Relaxed surfaces of Zr3Sn4Sb2 (C2)

Miller indices refer to the conventional cell with roughly a = 5.6 Å, b = 9.6 Å, c = 7.7 Å, beta = 90.3°. A slab's termination, or an adsorbate's site, needn't be the most stable one. Unless it was free, the lattice is the bulk crystal's, which may come from another functional.

A (001) slab (2 Sb, 4 Sn and 3 Zr atoms), relaxed in RPBE with the first 3 atoms held:
9
Lattice="5.6278 0 0 -2.8139 4.8856 0 0 0 20.1705" pbc="T T F"
Sb 4.217 0.741 10.101
Zr 1.379 2.363 10.061
Sn -1.424 3.992 10.116
Sb 1.535 0.954 7.317
Sn 1.716 3.97 7.379
Zr -1.188 2.354 7.734
Zr 0.105 0.169 12.492
Sn 2.827 1.839 12.794
Sn 0.087 3.313 12.825

A (001) slab with H added as an adsorbate (1 H, 2 Sb, 4 Sn and 3 Zr atoms), relaxed in RPBE with the first 6 atoms held:
10
Lattice="5.6278 0 0 -2.8139 4.8856 0 0 0 20.1705" pbc="T T F"
Sb 1.535 0.954 6.067
Sn 1.716 3.97 6.129
Zr -1.188 2.354 6.484
Zr 1.379 2.363 8.811
Sb 4.217 0.741 8.851
Sn -1.424 3.992 8.866
Zr 0.196 0.339 11.269
Sn 2.977 2.067 11.465
Sn 0.199 3.539 11.529
H 0.461 1.817 12.634

A (001) slab with H added as an adsorbate (1 H, 2 Sb, 4 Sn and 3 Zr atoms), relaxed in RPBE with the first 6 atoms held:
10
Lattice="5.6278 0 0 -2.8139 4.8856 0 0 0 20.1705" pbc="T T F"
Sn 2.827 1.839 6.127
Sn 0.087 3.313 6.096
Zr 0.105 0.169 6.428
Sb 4.217 0.741 8.819
Sn -1.424 3.992 8.805
Zr 1.379 2.363 8.859
Zr -1.241 2.328 11.248
Sb 1.424 0.834 11.436
Sn 1.493 4.007 11.589
H 3.031 3.082 12.533

A (001) slab with H added as an adsorbate (1 H, 2 Sb, 4 Sn and 3 Zr atoms), relaxed in RPBE with the first 6 atoms held:
10
Lattice="5.6278 0 0 -2.8139 4.8856 0 0 0 20.1705" pbc="T T F"
Sb 1.535 0.954 6.067
Sn 1.716 3.97 6.129
Zr -1.188 2.354 6.484
Zr 1.379 2.363 8.811
Sb 4.217 0.741 8.851
Sn -1.424 3.992 8.866
Zr 0.024 0.029 11.31
Sn 2.77 1.632 11.516
Sn -0.074 3.124 11.528
H 2.456 3.395 12.576
